Relaxed structures: Pm-3m PbTiO3(100) on F-43m CdTe(110)

6 cells of PbTiO3(100) on 3 of CdTe(110), with [010] along [1-1-2]; the film is strained by +1.7% and −4.1% in the plane and +1.3% along its normal. The learned potential PET-MAD placed the film on the substrate, for up to three pairs of terminations. DFT then relaxed up to 6 Å on each side of the interface, with the rest of the substrate held and the rest of the film rigid, and the same atoms of each slab alone.

The interface (30 Cd, 90 O, 30 Pb, 30 Te and 30 Ti atoms), relaxed in r2SCAN+rVV10:
210
Lattice="4.6152 6.5269 0 -9.2304 6.5269 0 0 0 56" pbc="T T F"
Te -4.618 5.041 7.233
Te -0.002 5.041 7.233
Te -4.618 11.568 7.233
Cd -2.311 3.733 8.04
Cd 2.304 3.733 8.04
Cd -2.311 10.26 8.04
Cd -4.616 6.459 9.653
Cd -0.001 6.459 9.653
Cd -4.616 12.986 9.653
Te -6.926 8.105 9.781
Te -2.31 8.105 9.781
Te 2.305 8.106 9.781
Cd -2.308 3.264 12.044
Cd 2.308 3.264 12.044
Te -4.615 4.895 12.044
Te 0 4.895 12.044
Cd -2.308 9.79 12.044
Te -4.615 11.422 12.044
Cd 0 0 14.351
Te -2.308 1.632 14.351
Cd -4.615 6.527 14.351
Cd 0 6.527 14.351
Te -6.923 8.159 14.351
Te -2.308 8.159 14.351
Cd -2.308 3.264 16.659
Cd 2.308 3.264 16.659
Te -4.615 4.895 16.659
Te 0 4.895 16.659
Cd -2.308 9.79 16.659
Te -4.615 11.422 16.659
Cd 0 0 18.967
Te -2.308 1.632 18.967
Cd -4.615 6.527 18.967
Cd 0 6.527 18.967
Te -6.923 8.159 18.967
Te -2.308 8.159 18.967
Cd -2.308 3.264 21.274
Cd 2.308 3.263 21.274
Te -4.615 4.895 21.274
Te 0 4.895 21.274
Cd -2.308 9.79 21.274
Te -4.615 11.422 21.274
Cd 0 0 23.582
Te -2.308 1.632 23.582
Cd -4.615 6.527 23.582
Cd 0 6.527 23.582
Te -6.923 8.159 23.582
Te -2.308 8.159 23.582
Cd 2.224 3.323 25.793
Te -4.587 11.288 25.771
Cd -2.263 3.33 25.867
Cd -2.194 9.764 25.887
Te -4.606 4.93 25.966
Te 0.012 5.022 25.981
Cd 0.015 0.334 27.509
Te -2.487 8.096 28.096
Te -2.185 1.804 28.218
Cd -0.006 6.889 28.164
Te -7.045 8.388 28.156
Cd -4.91 6.627 28.252
O -5.618 5.809 30.333
O -0.257 6.797 30.514
O 2.719 4.621 30.765
O 0.024 4.086 30.925
Ti -1.734 8.117 30.936
O -3.744 11.723 30.889
O 0.463 1.355 30.971
Ti -1.014 2.635 30.976
O -2.694 3.567 30.963
Ti -4.104 4.819 31.049
O -3.001 6.261 31.013
Ti -7.1 6.947 30.992
O -3.425 8.994 31.041
O -0.728 9.582 30.965
Ti 1.332 5.868 31.066
Ti -4.814 10.298 31.077
O 2.376 7.34 31.165
O -6.059 8.436 31.172
Pb 1.696 3.141 32.715
Pb -1.411 5.358 32.768
Pb 4.061 6.522 32.794
Pb -4.383 7.579 32.791
Pb 0.979 8.644 32.815
O -1.08 2.514 32.896
O -4.317 4.76 32.881
O 1.116 5.721 32.891
O -7.133 6.675 32.855
O -1.724 7.841 32.856
O -4.957 10.236 32.913
Pb -2.173 10.732 32.962
O 0.441 1.356 34.833
O -2.667 3.544 34.837
O -3.401 8.996 34.807
Ti -0.986 2.629 34.904
O 2.71 4.607 34.919
Ti -4.078 4.801 34.944
Ti 1.306 5.868 34.93
O -3.026 6.296 34.926
O -0.359 6.769 34.943
Ti -7.134 6.963 34.925
O 2.36 7.371 34.894
Ti -1.748 8.031 34.908
O -6.068 8.448 34.899
O -0.701 9.543 34.915
Ti -4.861 10.243 34.936
O 0.056 4.112 34.962
O -5.761 5.663 34.959
O -3.782 11.728 34.957
O -1.045 2.545 36.879
Pb 1.647 3.089 36.879
O -4.122 4.721 36.879
Pb -1.429 5.265 36.879
O 1.263 5.809 36.879
Pb 3.955 6.353 36.879
O -7.199 6.896 36.879
Pb -4.506 7.44 36.879
O -1.814 7.984 36.879
Pb 0.878 8.528 36.879
O -4.891 10.16 36.879
Pb -2.199 10.704 36.879
O 0.493 1.457 38.869
Ti -1.045 2.545 38.869
O -2.583 3.633 38.869
O 0.109 4.177 38.869
Ti -4.122 4.721 38.869
O 2.801 4.721 38.869
O -5.66 5.809 38.869
Ti 1.263 5.809 38.869
O -2.968 6.353 38.869
Ti -7.199 6.896 38.869
O -0.276 6.897 38.869
O 2.416 7.44 38.869
Ti -1.814 7.984 38.869
O -6.045 8.528 38.869
O -3.353 9.072 38.869
O -0.66 9.616 38.869
Ti -4.891 10.16 38.869
O -3.737 11.792 38.869
O -1.045 2.545 40.858
Pb 1.647 3.089 40.858
O -4.122 4.721 40.858
Pb -1.429 5.265 40.858
O 1.263 5.809 40.858
Pb 3.955 6.353 40.858
O -7.199 6.896 40.858
Pb -4.506 7.44 40.858
O -1.814 7.984 40.858
Pb 0.878 8.528 40.858
O -4.891 10.16 40.858
Pb -2.199 10.704 40.858
O 0.493 1.457 42.848
Ti -1.045 2.545 42.848
O -2.583 3.633 42.848
O 0.109 4.177 42.848
Ti -4.122 4.721 42.848
O 2.801 4.721 42.848
O -5.66 5.809 42.848
Ti 1.263 5.809 42.848
O -2.968 6.353 42.848
Ti -7.199 6.896 42.848
O -0.276 6.897 42.848
O 2.416 7.44 42.848
Ti -1.814 7.984 42.848
O -6.045 8.528 42.848
O -3.353 9.072 42.848
O -0.66 9.616 42.848
Ti -4.891 10.16 42.848
O -3.737 11.792 42.848
O -1.105 2.465 44.833
Pb 1.769 3.244 44.802
O -4.182 4.641 44.833
Pb -1.308 5.42 44.802
O 1.203 5.729 44.833
Pb 4.076 6.508 44.802
O -7.258 6.817 44.833
Pb -4.385 7.596 44.802
O -1.874 7.904 44.833
Pb 0.999 8.683 44.802
O -4.951 10.08 44.833
Pb -2.077 10.859 44.802
O 0.371 1.288 46.846
O -2.706 3.463 46.846
O 0.055 4.115 46.848
O 2.679 4.551 46.846
O -5.782 5.639 46.846
O -3.022 6.291 46.848
O -0.398 6.727 46.846
O 2.363 7.378 46.848
O -6.098 8.466 46.848
O -3.475 8.903 46.846
O -0.714 9.554 46.848
O -3.791 11.73 46.848
Ti -0.972 2.651 46.869
Ti -4.049 4.826 46.869
Ti 1.336 5.914 46.869
Ti -7.126 7.002 46.869
Ti -1.741 8.09 46.869
Ti -4.818 10.266 46.869
O -1.133 2.422 48.767
Pb 1.902 3.426 48.781
O -4.21 4.598 48.767
Pb -1.175 5.601 48.781
O 1.174 5.686 48.767
Pb 4.209 6.689 48.781
O -7.287 6.774 48.767
Pb -4.252 7.777 48.781
O -1.903 7.862 48.767
Pb 1.133 8.865 48.781
O -4.979 10.037 48.767
Pb -1.944 11.04 48.781

The strained slab of Pm-3m PbTiO3(100) alone (90 O, 30 Pb and 30 Ti atoms), relaxed in r2SCAN+rVV10:
150
Lattice="4.6152 6.5269 0 -9.2304 6.5269 0 0 0 32" pbc="T T F"
O 0.409 1.335 7.008
O -2.668 3.51 7.009
O 2.735 4.623 7.017
O -5.744 5.686 7.007
O -0.342 6.799 7.021
O -3.42 8.974 7.013
O 0.058 4.101 7.179
O -3.019 6.276 7.178
O 2.346 7.337 7.24
O -6.096 8.452 7.179
O -0.731 9.513 7.241
O -3.808 11.689 7.242
Ti -0.973 2.643 7.256
Ti -4.05 4.819 7.256
Ti 1.292 5.844 7.27
Ti -7.126 6.995 7.256
Ti -1.787 8.022 7.269
Ti -4.862 10.195 7.269
Pb 4.025 6.447 8.876
Pb 0.948 8.622 8.875
Pb -2.128 10.8 8.879
O -1.072 2.504 9.098
Pb 1.719 3.185 9.091
O -4.15 4.68 9.098
Pb -1.358 5.362 9.088
O 1.196 5.709 9.117
O -7.225 6.855 9.098
Pb -4.436 7.536 9.096
O -1.885 7.888 9.117
O -4.957 10.06 9.117
O 0.42 1.352 11.111
O -2.657 3.527 11.112
O 0.054 4.099 11.144
O 2.712 4.593 11.106
O -5.734 5.702 11.111
O -3.022 6.274 11.144
O -0.364 6.77 11.105
O -6.099 8.45 11.144
O -3.441 8.945 11.107
Ti -1.005 2.597 11.153
Ti -4.082 4.772 11.153
Ti 1.321 5.888 11.159
Ti -7.159 6.948 11.154
O 2.369 7.37 11.165
Ti -1.755 8.063 11.16
O -0.71 9.547 11.164
Ti -4.832 10.239 11.16
O -3.784 11.721 11.164
O -1.047 2.539 13.104
Pb 1.645 3.083 13.104
O -4.124 4.715 13.104
Pb -1.432 5.259 13.104
O 1.26 5.803 13.104
Pb 3.953 6.347 13.104
O -7.201 6.891 13.104
Pb -4.508 7.434 13.104
O -1.816 7.978 13.104
Pb 0.876 8.522 13.104
O -4.893 10.154 13.104
Pb -2.201 10.698 13.104
O 0.491 1.451 15.094
Ti -1.047 2.539 15.094
O -2.586 3.627 15.094
O 0.107 4.171 15.094
Ti -4.124 4.715 15.094
O 2.799 4.715 15.094
O -5.662 5.803 15.094
Ti 1.26 5.803 15.094
O -2.97 6.347 15.094
Ti -7.201 6.891 15.094
O -0.278 6.891 15.094
O 2.414 7.434 15.094
Ti -1.816 7.978 15.094
O -6.047 8.522 15.094
O -3.355 9.066 15.094
O -0.662 9.61 15.094
Ti -4.893 10.154 15.094
O -3.739 11.786 15.094
O -1.047 2.539 17.084
Pb 1.645 3.083 17.084
O -4.124 4.715 17.084
Pb -1.432 5.259 17.084
O 1.26 5.803 17.084
Pb 3.953 6.347 17.084
O -7.201 6.891 17.084
Pb -4.508 7.434 17.084
O -1.816 7.978 17.084
Pb 0.876 8.522 17.084
O -4.893 10.154 17.084
Pb -2.201 10.698 17.084
O 0.491 1.451 19.073
Ti -1.047 2.539 19.073
O -2.586 3.627 19.073
O 0.107 4.171 19.073
Ti -4.124 4.715 19.073
O 2.799 4.715 19.073
O -5.662 5.803 19.073
Ti 1.26 5.803 19.073
O -2.97 6.347 19.073
Ti -7.201 6.891 19.073
O -0.278 6.891 19.073
O 2.414 7.434 19.073
Ti -1.816 7.978 19.073
O -6.047 8.522 19.073
O -3.355 9.066 19.073
O -0.662 9.61 19.073
Ti -4.893 10.154 19.073
O -3.739 11.786 19.073
Pb 1.766 3.238 21.028
Pb -1.31 5.414 21.028
Pb 4.074 6.502 21.028
Pb -4.387 7.59 21.028
Pb 0.997 8.677 21.028
Pb -2.08 10.853 21.028
O -1.107 2.459 21.058
O -4.184 4.635 21.058
O 1.201 5.723 21.058
O -7.261 6.811 21.058
O -1.876 7.898 21.058
O -4.953 10.074 21.058
O 0.369 1.282 23.071
Ti -0.974 2.645 23.095
O -2.708 3.458 23.071
O 0.053 4.109 23.074
O 2.677 4.545 23.071
Ti -4.051 4.82 23.095
O -5.785 5.633 23.071
Ti 1.333 5.908 23.095
O -3.024 6.285 23.074
O -0.4 6.721 23.071
Ti -7.128 6.996 23.095
O 2.361 7.372 23.074
Ti -1.743 8.084 23.095
O -6.101 8.46 23.074
O -3.477 8.897 23.071
O -0.716 9.548 23.074
Ti -4.82 10.26 23.095
O -3.793 11.724 23.074
O -1.135 2.416 24.992
Pb 1.9 3.42 25.006
O -4.212 4.592 24.992
Pb -1.177 5.595 25.006
O 1.172 5.68 24.992
Pb 4.207 6.683 25.006
O -7.289 6.768 24.992
Pb -4.254 7.771 25.006
O -1.905 7.856 24.992
Pb 1.13 8.859 25.006
O -4.982 10.031 24.992
Pb -1.946 11.034 25.006

The interface (30 Cd, 90 O, 30 Pb, 30 Te and 30 Ti atoms), relaxed in r2SCAN+rVV10:
210
Lattice="4.6152 6.5269 0 -9.2304 6.5269 0 0 0 56" pbc="T T F"
Te -4.618 5.041 6.82
Te -0.002 5.041 6.82
Te -4.618 11.568 6.82
Cd -2.311 3.733 7.626
Cd 2.304 3.733 7.626
Cd -2.311 10.26 7.626
Cd -4.616 6.459 9.24
Cd -0.001 6.459 9.24
Cd -4.616 12.986 9.24
Te -6.926 8.105 9.368
Te -2.31 8.105 9.368
Te 2.305 8.106 9.368
Cd -2.308 3.264 11.63
Cd 2.308 3.264 11.63
Te -4.615 4.895 11.63
Te 0 4.895 11.63
Cd -2.308 9.79 11.63
Te -4.615 11.422 11.63
Cd 0 0 13.938
Te -2.308 1.632 13.938
Cd -4.615 6.527 13.938
Cd 0 6.527 13.938
Te -6.923 8.159 13.938
Te -2.308 8.159 13.938
Cd -2.308 3.264 16.246
Cd 2.308 3.264 16.246
Te -4.615 4.895 16.246
Te 0 4.895 16.246
Cd -2.308 9.79 16.246
Te -4.615 11.422 16.246
Cd 0 0 18.553
Te -2.308 1.632 18.553
Cd -4.615 6.527 18.553
Cd 0 6.527 18.553
Te -6.923 8.159 18.553
Te -2.308 8.159 18.553
Cd -2.308 3.264 20.861
Cd 2.308 3.263 20.861
Te -4.615 4.895 20.861
Te 0 4.895 20.861
Cd -2.308 9.79 20.861
Te -4.615 11.422 20.861
Cd 0 0 23.168
Te -2.308 1.632 23.168
Cd -4.615 6.527 23.168
Cd 0 6.527 23.168
Te -6.923 8.159 23.168
Te -2.308 8.159 23.168
Te -0.018 4.842 25.436
Te -4.611 4.851 25.442
Cd -6.92 9.75 25.522
Cd -2.308 9.736 25.531
Te -4.612 11.404 25.465
Cd -2.317 3.162 25.561
Cd 0.005 6.949 27.226
Cd -4.644 6.978 27.213
Cd 0.002 0.466 27.269
Te -2.319 8.298 27.931
Te -2.329 1.793 28
Te -6.924 8.364 27.959
Pb 0.141 2.393 31.141
Pb -3.687 9.969 31.129
O -2.216 2.242 31.22
O -5.284 4.414 31.196
Pb -2.918 4.496 31.169
O 0.041 5.565 31.182
Pb 2.443 5.607 31.189
O -8.443 6.665 31.178
Pb -6.035 6.722 31.209
O -3.038 7.715 31.209
Pb -0.658 7.842 31.192
O -6.027 9.844 31.196
O -0.554 1.386 33.136
Ti -2.365 2.046 33.113
O -3.744 3.369 33.123
O -1.229 3.922 33.097
Ti -5.471 4.211 33.079
O 1.525 4.306 33.056
Ti -0.1 5.312 33.074
O -6.948 5.427 33.068
O -4.283 6.08 33.123
Ti -8.57 6.418 33.086
O -1.442 6.684 33.127
O 1.309 7.022 33.116
Ti -3.168 7.51 33.109
O -7.086 8.064 33.093
O -4.41 8.979 33.136
O -1.819 9.228 33.111
Ti -6.217 9.649 33.086
O -5.161 11.602 33.093
O -2.255 2.221 35.136
O -5.36 4.39 35.133
Pb -2.805 4.716 35.147
O 0.035 5.47 35.127
O -8.432 6.571 35.123
O -3.041 7.671 35.137
O -6.119 9.83 35.126
Pb 0.286 2.579 35.175
Pb 2.573 5.811 35.158
Pb -5.89 6.896 35.157
Pb -0.514 7.992 35.154
Pb -3.556 10.182 35.169
O -0.787 1.056 37.114
Ti -2.325 2.144 37.114
O -3.863 3.232 37.114
O -1.171 3.776 37.114
Ti -5.402 4.32 37.114
O 1.521 4.32 37.114
O -6.94 5.408 37.114
Ti -0.017 5.408 37.114
O -4.248 5.952 37.114
Ti -8.479 6.495 37.114
O -1.556 6.495 37.114
O 1.136 7.039 37.114
Ti -3.094 7.583 37.114
O -7.325 8.127 37.114
O -4.633 8.671 37.114
O -1.94 9.215 37.114
Ti -6.171 9.759 37.114
O -5.017 11.391 37.114
O -2.325 2.144 39.103
Pb 0.367 2.688 39.103
O -5.402 4.32 39.103
Pb -2.71 4.864 39.103
O -0.017 5.408 39.103
Pb 2.675 5.952 39.103
O -8.479 6.495 39.103
Pb -5.786 7.039 39.103
O -3.094 7.583 39.103
Pb -0.402 8.127 39.103
O -6.171 9.759 39.103
Pb -3.479 10.303 39.103
O -0.787 1.056 41.093
Ti -2.325 2.144 41.093
O -3.863 3.232 41.093
O -1.171 3.776 41.093
Ti -5.402 4.32 41.093
O 1.521 4.32 41.093
O -6.94 5.408 41.093
Ti -0.017 5.408 41.093
O -4.248 5.952 41.093
Ti -8.479 6.495 41.093
O -1.556 6.495 41.093
O 1.136 7.039 41.093
Ti -3.094 7.583 41.093
O -7.325 8.127 41.093
O -4.633 8.671 41.093
O -1.94 9.215 41.093
Ti -6.171 9.759 41.093
O -5.017 11.391 41.093
O -2.325 2.144 43.082
Pb 0.367 2.688 43.082
O -5.402 4.32 43.082
Pb -2.71 4.864 43.082
O -0.017 5.408 43.082
Pb 2.675 5.952 43.082
O -8.479 6.495 43.082
Pb -5.786 7.039 43.082
O -3.094 7.583 43.082
Pb -0.402 8.127 43.082
O -6.171 9.759 43.082
Pb -3.479 10.303 43.082
Ti -2.38 2.074 45.024
O -1.118 3.842 45.03
Ti -5.457 4.25 45.024
Ti -0.073 5.337 45.024
O -4.195 6.018 45.03
Ti -8.534 6.425 45.024
O 1.189 7.106 45.03
Ti -3.149 7.513 45.024
O -7.272 8.194 45.03
O -1.888 9.281 45.03
Ti -6.226 9.689 45.024
O -4.964 11.457 45.03
O -0.703 1.167 45.07
O -3.78 3.343 45.07
O 1.605 4.431 45.07
O -6.857 5.519 45.07
O -1.472 6.607 45.07
O -4.549 8.782 45.07
O -2.273 2.21 47.069
O -5.35 4.386 47.069
O 0.035 5.474 47.069
O -8.426 6.562 47.069
O -3.042 7.649 47.069
O -6.119 9.825 47.069
Pb 0.275 2.57 47.184
Pb -2.802 4.745 47.184
Pb 2.583 5.833 47.184
Pb -5.879 6.921 47.184
Pb -0.494 8.009 47.184
Pb -3.571 10.184 47.184
Ti -2.384 2.063 48.913
Ti -5.461 4.239 48.913
Ti -0.076 5.327 48.913
Ti -8.538 6.415 48.913
Ti -3.153 7.503 48.913
Ti -6.23 9.678 48.913
O -1.112 3.849 48.966
O -4.189 6.025 48.966
O 1.196 7.113 48.966
O -7.265 8.201 48.966
O -1.881 9.289 48.966
O -4.958 11.464 48.966
O -0.713 1.153 49.178
O -3.79 3.329 49.178
O 1.595 4.416 49.178
O -6.867 5.504 49.178
O -1.482 6.592 49.178
O -4.559 8.768 49.178

The strained slab of Pm-3m PbTiO3(100) alone (90 O, 30 Pb and 30 Ti atoms), relaxed in r2SCAN+rVV10:
150
Lattice="4.6152 6.5269 0 -9.2304 6.5269 0 0 0 32" pbc="T T F"
O -2.232 2.269 7.031
Pb 0.122 2.384 6.998
O -5.266 4.425 7.038
Pb -2.916 4.527 7.006
O 0.07 5.544 7.043
Pb 2.457 5.612 7.035
O -8.429 6.663 7.037
Pb -6.018 6.716 7.04
O -3.042 7.744 7.03
Pb -0.659 7.814 7.031
O -6.036 9.862 7.031
Pb -3.698 9.994 6.973
Ti -2.372 2.074 8.94
O -1.135 3.861 8.948
Ti -5.459 4.219 8.923
O 1.586 4.382 8.932
Ti -0.09 5.31 8.921
O -6.947 5.405 8.905
O -4.348 6.147 8.942
Ti -8.558 6.414 8.924
O -1.503 6.607 8.94
Ti -3.171 7.523 8.933
O -7.096 8.089 8.94
O -1.741 9.19 8.941
Ti -6.206 9.665 8.93
O -5.126 11.585 8.94
O -0.6 1.336 8.967
O -3.681 3.474 8.966
O 1.213 7.11 8.954
O -4.388 9.02 8.967
O -2.258 2.238 10.972
Pb 0.274 2.573 11.005
O -5.344 4.4 10.967
Pb -2.792 4.734 11.002
O 0.037 5.487 10.971
Pb 2.58 5.815 10.994
O -8.425 6.58 10.966
Pb -5.878 6.913 11.001
O -3.043 7.681 10.968
Pb -0.504 7.995 10.993
O -6.1 9.84 10.967
Pb -3.554 10.199 11.019
O -0.78 1.068 12.953
Ti -2.318 2.156 12.953
O -3.857 3.243 12.953
O -1.165 3.787 12.953
Ti -5.395 4.331 12.953
O 1.528 4.331 12.953
O -6.934 5.419 12.953
Ti -0.011 5.419 12.953
O -4.241 5.963 12.953
Ti -8.472 6.507 12.953
O -1.549 6.507 12.953
O 1.143 7.051 12.953
Ti -3.088 7.595 12.953
O -7.318 8.139 12.953
O -4.626 8.683 12.953
O -1.934 9.226 12.953
Ti -6.164 9.77 12.953
O -5.011 11.402 12.953
O -2.318 2.156 14.942
Pb 0.374 2.7 14.942
O -5.395 4.331 14.942
Pb -2.703 4.875 14.942
O -0.011 5.419 14.942
Pb 2.681 5.963 14.942
O -8.472 6.507 14.942
Pb -5.78 7.051 14.942
O -3.088 7.595 14.942
Pb -0.395 8.139 14.942
O -6.164 9.77 14.942
Pb -3.472 10.314 14.942
O -0.78 1.068 16.931
Ti -2.318 2.156 16.931
O -3.857 3.243 16.931
O -1.165 3.787 16.931
Ti -5.395 4.331 16.931
O 1.528 4.331 16.931
O -6.934 5.419 16.931
Ti -0.011 5.419 16.931
O -4.241 5.963 16.931
Ti -8.472 6.507 16.931
O -1.549 6.507 16.931
O 1.143 7.051 16.931
Ti -3.088 7.595 16.931
O -7.318 8.139 16.931
O -4.626 8.683 16.931
O -1.934 9.226 16.931
Ti -6.164 9.77 16.931
O -5.011 11.402 16.931
O -2.318 2.156 18.921
Pb 0.374 2.7 18.921
O -5.395 4.331 18.921
Pb -2.703 4.875 18.921
O -0.011 5.419 18.921
Pb 2.681 5.963 18.921
O -8.472 6.507 18.921
Pb -5.78 7.051 18.921
O -3.088 7.595 18.921
Pb -0.395 8.139 18.921
O -6.164 9.77 18.921
Pb -3.472 10.314 18.921
O -0.696 1.179 20.909
Ti -2.373 2.085 20.863
O -3.773 3.355 20.909
O -1.112 3.854 20.869
Ti -5.45 4.261 20.863
O 1.611 4.442 20.909
Ti -0.066 5.349 20.863
O -6.85 5.53 20.909
O -4.189 6.029 20.869
Ti -8.527 6.437 20.863
O -1.466 6.618 20.909
O 1.196 7.117 20.869
Ti -3.143 7.524 20.863
O -7.265 8.205 20.869
O -4.542 8.794 20.909
O -1.881 9.293 20.869
Ti -6.22 9.7 20.863
O -4.958 11.469 20.869
O -2.266 2.222 22.908
O -5.343 4.397 22.908
O 0.041 5.485 22.908
O -8.42 6.573 22.908
O -3.035 7.661 22.908
O -6.112 9.837 22.908
Pb 0.282 2.581 23.023
Pb -2.795 4.757 23.023
Pb 2.589 5.845 23.023
Pb -5.872 6.932 23.023
Pb -0.488 8.02 23.023
Pb -3.564 10.196 23.023
Ti -2.377 2.075 24.753
O -1.105 3.861 24.805
Ti -5.454 4.25 24.753
Ti -0.07 5.338 24.753
O -4.182 6.037 24.805
Ti -8.531 6.426 24.753
O 1.202 7.124 24.805
Ti -3.146 7.514 24.753
O -7.259 8.212 24.805
O -1.874 9.3 24.805
Ti -6.223 9.69 24.753
O -4.951 11.476 24.805
O -0.707 1.164 25.017
O -3.783 3.34 25.017
O 1.601 4.428 25.017
O -6.86 5.516 25.017
O -1.476 6.604 25.017
O -4.553 8.779 25.017
